Relaxed structures: ScPt2Ga7

One point defect at a time was put into ScPt2Ga7: Sc-on-Ga antisite (10-fold site); Ga vacancy (4-fold site). The perfect cell has 30 atoms. Its lattice was held, and the atoms relaxed.

A neutral Sc-on-Ga antisite (10-fold site) in ScPt2Ga7 (I4/mmm), 30-atom cell, relaxed in r2SCAN:
{"group": "F222", "cell": {"a": 5.949, "b": 17.847, "c": 19.533}, "sites": [["Ga", "4a", 0, 0, 0], ["Ga", "4c", 0.25, 0.25, 0.25], ["Ga", "8f", 0, 0.1669, 0], ["Ga", "8f", 0, 0.1679, 0.5], ["Ga", "8g", 0, 0, 0.1485], ["Ga", "8g", 0, 0, 0.3496], ["Ga", "8i", 0.25, 0.0832, 0.75], ["Ga", "16k", 0.0031, 0.1679, 0.3505], ["Ga", "16k", 0.005, 0.1671, 0.8493], ["Pt", "8h", 0.25, 0.25, 0.5792], ["Pt", "16k", 0.2468, 0.0851, 0.0804], ["Sc", "4b", 0, 0, 0.5], ["Sc", "4d", 0.25, 0.25, 0.75], ["Sc", "8i", 0.25, 0.0829, 0.25]]}

A neutral Sc-on-Ga antisite (10-fold site) in ScPt2Ga7 (I4/mmm), 30-atom cell, relaxed in PBEsol:
{"group": "F222", "cell": {"a": 5.924, "b": 17.773, "c": 19.472}, "sites": [["Ga", "4b", 0, 0, 0.5], ["Ga", "4d", 0.25, 0.25, 0.75], ["Ga", "8f", 0, 0.167, 0.5], ["Ga", "8f", 0, 0.1676, 0], ["Ga", "8g", 0, 0, 0.1506], ["Ga", "8g", 0, 0, 0.3508], ["Ga", "8i", 0.25, 0.0831, 0.25], ["Ga", "16k", 0.0028, 0.1677, 0.8499], ["Ga", "16k", 0.0048, 0.167, 0.3487], ["Pt", "8h", 0.25, 0.25, 0.0794], ["Pt", "16k", 0.247, 0.0851, 0.5804], ["Sc", "4a", 0, 0, 0], ["Sc", "4c", 0.25, 0.25, 0.25], ["Sc", "8i", 0.25, 0.0828, 0.75]]}

A neutral Ga vacancy (4-fold site) in ScPt2Ga7 (I4/mmm), 30-atom cell, relaxed in r2SCAN:
29
Lattice="4.2066 4.2066 0 8.4133 -4.2066 0 -2.1033 -2.1033 -9.7663" pbc="T T T"
Sc 6.313 -6.29 -9.758
Ga 4.207 -4.207 -9.758
Sc 2.1 -2.123 -9.758
Ga 0.016 -0.022 -9.707
Ga 4.19 0.022 -9.707
Ga 6.206 -4.219 -7.801
Ga 8.462 -2.287 -7.785
Ga 0 -2.103 -7.798
Ga 4.158 -1.919 -7.785
Ga 6.414 0.012 -7.801
Pt 6.31 -2.103 -6.464
Pt 2.091 -2.093 -6.43
Pt 2.116 2.093 -6.43
Ga 6.315 -4.2 -4.897
Ga 4.195 -2.076 -4.895
Ga 8.425 -2.131 -4.895
Ga 2.103 0 -4.946
Ga 6.304 -0.007 -4.897
Ga 4.207 2.103 -4.9
Pt 8.413 0 -3.378
Pt -0.014 -0.026 -3.322
Pt 4.221 0.026 -3.322
Ga 4.18 -2.114 -1.981
Ga 8.44 -2.093 -1.981
Ga 2.103 0 -1.991
Ga 6.323 -0.019 -1.962
Ga 10.504 0.019 -1.962
Ga 4.207 2.103 -1.897
Sc 8.413 0 -0.008

A neutral Ga vacancy (4-fold site) in ScPt2Ga7 (I4/mmm), 30-atom cell, relaxed in PBEsol:
29
Lattice="4.1891 4.1891 0 8.3781 -4.1891 0 -2.0945 -2.0945 -9.736" pbc="T T T"
Sc 6.285 -6.264 -9.728
Ga 4.189 -4.189 -9.726
Sc 2.093 -2.114 -9.728
Ga 0.019 -0.025 -9.676
Ga 4.17 0.025 -9.676
Ga 6.175 -4.203 -7.788
Ga 8.425 -2.276 -7.773
Ga 0 -2.095 -7.787
Ga 4.143 -1.913 -7.773
Ga 6.392 0.014 -7.788
Pt 2.081 -2.077 -6.417
Pt 6.284 -2.095 -6.447
Pt 2.108 2.077 -6.417
Ga 6.288 -4.186 -4.885
Ga 4.178 -2.071 -4.881
Ga 8.389 -2.118 -4.881
Ga 2.095 0 -4.93
Ga 6.279 -0.003 -4.885
Ga 4.189 2.095 -4.887
Pt 8.378 0 -3.359
Pt -0.013 -0.025 -3.312
Pt 4.202 0.025 -3.312
Ga 4.162 -2.103 -1.96
Ga 8.405 -2.086 -1.96
Ga 2.095 0 -1.969
Ga 6.295 -0.017 -1.944
Ga 10.462 0.017 -1.944
Ga 4.189 2.095 -1.885
Sc 8.378 0 -0.006
